Relaxed structures: P63/m Nb3Te4(10-10) on P3121 Te(10-10)

2 cells of Nb3Te4(10-10) on 3 of Te(10-10), with [0001] along [1-21-3]; the film is strained by +3.9% and −2.2% in the plane and −0.9% along its normal. The learned potential PET-MAD placed the film on the substrate, for up to three pairs of terminations. DFT then relaxed up to 6 Å on each side of the interface, with the rest of the substrate held and the rest of the film rigid, and the same atoms of each slab alone.

The interface (24 Nb and 86 Te atoms), relaxed in r2SCAN+rVV10:
110
Lattice="4.4666 5.9503 0 -8.9331 5.9503 0 0 0 53.76" pbc="T T F"
Te -6.184 5.838 6.84
Te -1.718 5.838 6.84
Te 2.749 5.838 6.84
Te 1.069 1.902 7.753
Te -3.398 7.852 7.753
Te 1.069 7.852 7.753
Te -1.65 3.876 8.865
Te 2.817 3.876 8.865
Te -1.65 9.826 8.865
Te -8.361 5.936 10.761
Te -3.894 5.936 10.761
Te 0.573 5.936 10.761
Te -1.185 1.983 11.774
Te -5.651 7.934 11.774
Te -1.185 7.934 11.774
Te -3.874 3.967 12.8
Te 0.592 3.967 12.8
Te -3.874 9.917 12.8
Te -6.107 5.95 14.616
Te -1.641 5.95 14.616
Te 2.826 5.95 14.616
Te 1.048 1.983 15.642
Te -3.418 7.934 15.642
Te 1.048 7.934 15.642
Te -1.641 3.967 16.669
Te 2.826 3.967 16.669
Te -1.641 9.917 16.669
Te -8.341 5.95 18.485
Te -3.874 5.95 18.485
Te 0.592 5.95 18.485
Te -1.185 1.983 19.511
Te -5.651 7.934 19.511
Te -1.185 7.934 19.511
Te -3.874 3.967 20.537
Te 0.592 3.967 20.537
Te -3.874 9.917 20.537
Te -6.107 5.95 22.353
Te -1.641 5.95 22.353
Te 2.826 5.95 22.353
Te 1.048 1.983 23.379
Te -3.418 7.934 23.379
Te 1.048 7.934 23.379
Te -1.579 4.005 24.393
Te 2.865 3.982 24.366
Te -1.604 9.924 24.407
Te 0.552 6.232 25.898
Te -3.901 5.867 26.321
Te -8.174 5.851 26.365
Te -1.324 7.892 27.123
Te -5.765 7.869 27.305
Te -0.887 1.574 27.977
Te 1.45 4.41 27.987
Te -4.06 3.89 28.233
Te -3.898 9.882 28.395
Nb 0.824 2.653 30.022
Nb 3.053 5.547 29.984
Te -1.346 4.258 30.543
Te 0.89 7.193 30.511
Te -7.966 6.17 31.397
Te -5.761 9.114 31.455
Nb -1.283 1.862 31.949
Nb 0.954 4.84 31.989
Te -3.437 3.296 33.498
Te -1.205 6.277 33.501
Te 0.381 2.964 34.045
Te 2.632 5.944 34.042
Te -5.078 6.508 34.061
Te -2.849 9.49 34.058
Nb -7.832 6.215 34.522
Nb -5.606 9.183 34.527
Nb -2.801 5.12 35.495
Nb -0.568 8.095 35.495
Nb -2.011 2.337 35.672
Nb 0.222 5.312 35.672
Nb -5.913 7.168 36.633
Nb -3.68 10.143 36.633
Te 0.261 0.907 37.11
Te 2.495 3.883 37.11
Te -5.191 4.473 37.129
Te -2.957 7.448 37.129
Te -1.363 4.141 37.679
Te 0.871 7.116 37.679
Nb -3.527 5.581 39.256
Nb -1.293 8.557 39.256
Te -5.784 7.181 39.622
Te -3.551 10.156 39.622
Te -3.491 3.253 40.775
Te -1.258 6.229 40.775
Nb -5.751 4.847 41.144
Nb -3.518 7.823 41.144
Te -7.853 6.18 42.83
Te -5.619 9.155 42.83
Te -0.504 3.456 43.098
Te 1.729 6.432 43.098
Te -3.985 5.887 43.259
Te -1.751 8.862 43.259
Nb -3.265 3.171 43.699
Nb -1.032 6.147 43.699
Nb -7.266 8.046 44.806
Nb -5.032 11.021 44.806
Nb -6.298 5.221 44.909
Nb -4.065 8.196 44.909
Nb -1.219 4.034 45.655
Nb 1.014 7.009 45.655
Te -3.928 3.706 46.389
Te -1.695 6.681 46.389
Te -0.673 1.413 46.562
Te 1.56 4.388 46.562
Te -5.69 7.073 46.86
Te -3.457 10.048 46.86

The strained slab of P63/m Nb3Te4(10-10) alone (24 Nb and 32 Te atoms), relaxed in r2SCAN+rVV10:
56
Lattice="4.4666 5.9503 0 -8.9331 5.9503 0 0 0 30.24" pbc="T T F"
Nb 0.859 2.644 6.758
Te -1.315 4.201 6.781
Nb 3.092 5.619 6.758
Te 0.918 7.176 6.781
Te -7.917 6.173 8.044
Te -5.684 9.149 8.044
Nb -1.29 1.869 8.398
Nb 0.944 4.844 8.398
Te -3.405 3.259 10.051
Te -1.172 6.234 10.051
Te 0.42 2.948 10.583
Te 2.653 5.923 10.583
Te -5.039 6.483 10.623
Te -2.806 9.458 10.623
Nb -7.787 6.182 11.102
Nb -5.554 9.157 11.102
Nb -2.763 5.087 12.059
Nb -0.529 8.062 12.059
Nb -1.972 2.303 12.235
Nb 0.261 5.278 12.235
Nb -5.874 7.134 13.196
Nb -3.641 10.11 13.196
Te 0.3 0.874 13.673
Te 2.533 3.849 13.673
Te -5.152 4.439 13.692
Te -2.919 7.414 13.692
Te -1.324 4.107 14.243
Te 0.909 7.082 14.243
Nb -3.488 5.548 15.819
Nb -1.255 8.523 15.819
Te -5.745 7.147 16.185
Te -3.512 10.122 16.185
Te -3.452 3.219 17.338
Te -1.219 6.195 17.338
Nb -5.713 4.814 17.707
Nb -3.479 7.789 17.707
Te -7.814 6.146 19.393
Te -5.581 9.121 19.393
Te -0.466 3.423 19.662
Te 1.768 6.398 19.662
Te -3.946 5.853 19.822
Te -1.713 8.828 19.822
Nb -3.226 3.138 20.262
Nb -0.993 6.113 20.262
Nb -7.227 8.012 21.37
Nb -4.994 10.987 21.37
Nb -6.259 5.187 21.472
Nb -4.026 8.162 21.472
Nb -1.181 4 22.218
Nb 1.053 6.975 22.218
Te -3.889 3.672 22.953
Te -1.656 6.647 22.953
Te -0.635 1.379 23.125
Te 1.599 4.355 23.125
Te -5.651 7.039 23.423
Te -3.418 10.014 23.423

The interface (24 Nb and 86 Te atoms), relaxed in r2SCAN+rVV10:
110
Lattice="4.4666 5.9503 0 -8.9331 5.9503 0 0 0 53.76" pbc="T T F"
Te -6.184 5.838 6.591
Te -1.718 5.838 6.591
Te 2.749 5.838 6.591
Te 1.069 1.902 7.504
Te -3.398 7.852 7.504
Te 1.069 7.852 7.504
Te -1.65 3.876 8.616
Te 2.817 3.876 8.616
Te -1.65 9.826 8.616
Te -8.361 5.936 10.512
Te -3.894 5.936 10.512
Te 0.573 5.936 10.512
Te -1.185 1.983 11.525
Te -5.651 7.934 11.525
Te -1.185 7.934 11.525
Te -3.874 3.967 12.551
Te 0.592 3.967 12.551
Te -3.874 9.917 12.551
Te -6.107 5.95 14.367
Te -1.641 5.95 14.367
Te 2.826 5.95 14.367
Te 1.048 1.983 15.393
Te -3.418 7.934 15.393
Te 1.048 7.934 15.393
Te -1.641 3.967 16.419
Te 2.826 3.967 16.419
Te -1.641 9.917 16.419
Te -8.341 5.95 18.235
Te -3.874 5.95 18.235
Te 0.592 5.95 18.235
Te -1.185 1.983 19.261
Te -5.651 7.934 19.261
Te -1.185 7.934 19.261
Te -3.874 3.967 20.288
Te 0.592 3.967 20.288
Te -3.874 9.917 20.288
Te -6.107 5.95 22.104
Te -1.641 5.95 22.104
Te 2.826 5.95 22.104
Te 1.048 1.983 23.13
Te -3.418 7.934 23.13
Te 1.048 7.934 23.13
Te -1.638 3.99 24.127
Te 2.842 3.98 24.136
Te -1.622 9.924 24.131
Te 0.562 5.97 25.836
Te -3.966 6.006 25.97
Te -8.334 5.955 26.131
Te -1.338 1.975 26.945
Te -1.335 7.869 26.863
Te -5.835 7.927 27.113
Te -3.94 3.899 27.779
Te 0.457 3.989 27.82
Te -3.977 9.937 28.131
Te 0.347 7.561 30.497
Te -1.928 4.611 30.676
Te -5.849 4.891 30.79
Te -3.548 7.779 30.921
Te -0.159 1.221 31.011
Te 2.073 4.199 31.052
Nb -6.367 7.49 31.723
Nb -4.141 10.451 31.659
Nb -2.522 2.644 32.536
Nb -0.06 5.761 32.516
Nb -3.711 5.409 32.616
Nb -1.098 8.665 32.59
Nb -8.359 6.626 33.684
Nb -6.097 9.573 33.691
Te -0.163 3.405 34.115
Te 2.128 6.333 34.181
Te -3.337 9.896 34.221
Te -5.623 6.893 34.295
Te -1.771 6.66 34.452
Te -3.979 3.648 34.663
Nb -1.915 2.334 36.258
Nb 0.319 5.309 36.258
Te 0.343 0.734 36.625
Te 2.576 3.71 36.625
Te -1.95 4.662 37.777
Te 0.283 7.637 37.777
Nb 0.31 3.068 38.146
Nb 2.543 6.043 38.146
Te -6.455 7.57 39.722
Te -4.222 10.545 39.722
Te -1.353 1.954 40.27
Te -4.829 4.338 40.296
Te 0.88 4.93 40.27
Te -2.596 7.313 40.296
Nb -2.07 4.647 40.773
Nb 0.163 7.622 40.773
Nb -7.107 5.77 41.728
Nb -4.873 8.745 41.728
Nb 1.036 2.603 41.904
Nb 3.27 5.578 41.904
Nb -4.003 3.695 42.868
Nb -1.769 6.67 42.868
Te -1.254 3.997 43.36
Te -4.71 6.41 43.358
Te 0.979 6.972 43.36
Te -2.477 9.385 43.358
Te 0.378 0.779 43.903
Te 2.611 3.754 43.903
Nb -6.397 5.318 45.51
Nb -4.163 8.293 45.51
Te -4.078 3.646 45.929
Te -1.844 6.622 45.929
Nb -4.299 6.119 47.148
Te -6.463 7.677 47.117
Nb -2.066 9.094 47.148
Te -4.23 10.652 47.117

The strained slab of P63/m Nb3Te4(10-10) alone (24 Nb and 32 Te atoms), relaxed in r2SCAN+rVV10:
56
Lattice="4.4666 5.9503 0 -8.9331 5.9503 0 0 0 30.24" pbc="T T F"
Te 0.359 7.584 6.769
Te -1.876 4.583 6.902
Te -5.803 4.871 7.068
Te -3.523 7.81 7.192
Te -0.102 1.192 7.334
Te 2.157 4.177 7.324
Nb -6.312 7.47 8.038
Nb -4.066 10.442 8.04
Nb -2.475 2.651 8.807
Nb -0.031 5.762 8.769
Nb -3.626 5.418 8.873
Nb -1.06 8.658 8.887
Nb -8.314 6.62 10.014
Nb -6.052 9.572 9.999
Te -0.12 3.409 10.399
Te 2.153 6.336 10.461
Te -5.565 6.885 10.604
Te -3.289 9.884 10.591
Te -1.723 6.649 10.732
Te -3.93 3.66 10.932
Nb -1.885 2.34 12.55
Nb 0.349 5.315 12.55
Te 0.373 0.74 12.917
Te 2.606 3.716 12.917
Te -1.92 4.668 14.069
Te 0.313 7.643 14.069
Nb 0.34 3.074 14.439
Nb 2.573 6.049 14.439
Te -6.425 7.576 16.014
Te -4.192 10.551 16.014
Te -1.323 1.96 16.562
Te -4.799 4.343 16.589
Te 0.91 4.936 16.562
Te -2.565 7.319 16.589
Nb -2.04 4.653 17.065
Nb 0.193 7.628 17.065
Nb -7.077 5.776 18.02
Nb -4.843 8.751 18.02
Nb 1.066 2.609 18.196
Nb 3.3 5.584 18.196
Nb -3.973 3.7 19.16
Nb -1.739 6.676 19.16
Te -1.224 4.003 19.652
Te -4.68 6.415 19.65
Te 1.009 6.978 19.652
Te -2.447 9.391 19.65
Te 0.408 0.785 20.195
Te 2.641 3.76 20.195
Nb -6.367 5.324 21.802
Nb -4.133 8.299 21.802
Te -4.048 3.652 22.221
Te -1.814 6.627 22.221
Nb -4.269 6.124 23.44
Te -6.433 7.683 23.409
Nb -2.036 9.1 23.44
Te -4.2 10.658 23.409
